Relaxed surfaces of KScO2 (R-3m)

Miller indices refer to the conventional cell with roughly a = 3.2 Å, c = 18.3 Å. A slab's termination, or an adsorbate's site, needn't be the most stable one. Unless it was free, the lattice is the bulk crystal's, which may come from another functional.

A (0001) slab (6 K, 12 O and 6 Sc atoms), relaxed in r2SCAN:
24
Lattice="3.2143 0 0 0 5.5674 0 0 0 33.8829" pbc="T T F"
K 0 0.082 8.074
O 1.607 4.682 9.721
O 0 1.821 9.802
Sc 0 3.683 10.781
Sc 1.607 0.941 10.891
O 1.607 2.804 11.906
O 0 5.549 11.941
K 0 1.864 13.9
K 1.607 4.63 13.88
O 1.607 0.928 15.854
O 0 3.711 15.857
Sc 0 0 16.941
Sc 1.607 2.784 16.941
O 0 1.856 18.026
O 1.607 4.639 18.029
K 1.607 0.938 20.002
K 0 3.703 19.983
O 0 0.018 21.942
O 1.607 2.763 21.977
Sc 1.607 4.627 22.992
Sc 0 1.884 23.102
O 0 3.746 24.081
O 1.607 0.885 24.162
K 0 5.485 25.809

A (10-14) slab (10 K, 20 O and 10 Sc atoms), relaxed in r2SCAN with the first 10 atoms held:
40
Lattice="3.2143 0 0 0 7.147 0 0 0 37.4341" pbc="T T F"
O 1.607 4.978 15.381
O 0 3.614 17.296
K 1.607 1.446 17.528
Sc 1.607 5.019 17.528
O 0 6.424 17.76
O 1.607 5.06 19.674
K 0 2.891 19.906
Sc 0 6.465 19.906
O 1.607 0.723 20.139
O 0 6.506 22.053
K 1.607 2.73 7.667
O 0 5 7.886
Sc 1.607 6.282 8.196
O 0 0.605 8.252
O 1.607 6.41 10.206
Sc 0 0.727 10.381
K 0 4.187 10.38
O 1.607 2.086 10.61
O 0 0.724 12.54
Sc 1.607 2.122 12.784
K 1.607 5.695 12.756
O 0 3.53 13.006
O 1.607 2.156 14.923
K 0 7.14 15.148
Sc 0 3.574 15.151
Sc 1.607 0.763 22.284
K 1.607 4.344 22.286
O 0 2.181 22.511
O 1.607 0.806 24.428
Sc 0 2.215 24.65
K 0 5.788 24.678
O 1.607 3.613 24.894
O 0 2.251 26.824
K 1.607 0.15 27.054
Sc 1.607 3.61 27.053
O 0 5.074 27.228
O 1.607 3.732 29.182
Sc 0 5.202 29.238
O 1.607 6.483 29.548
K 0 1.607 29.767
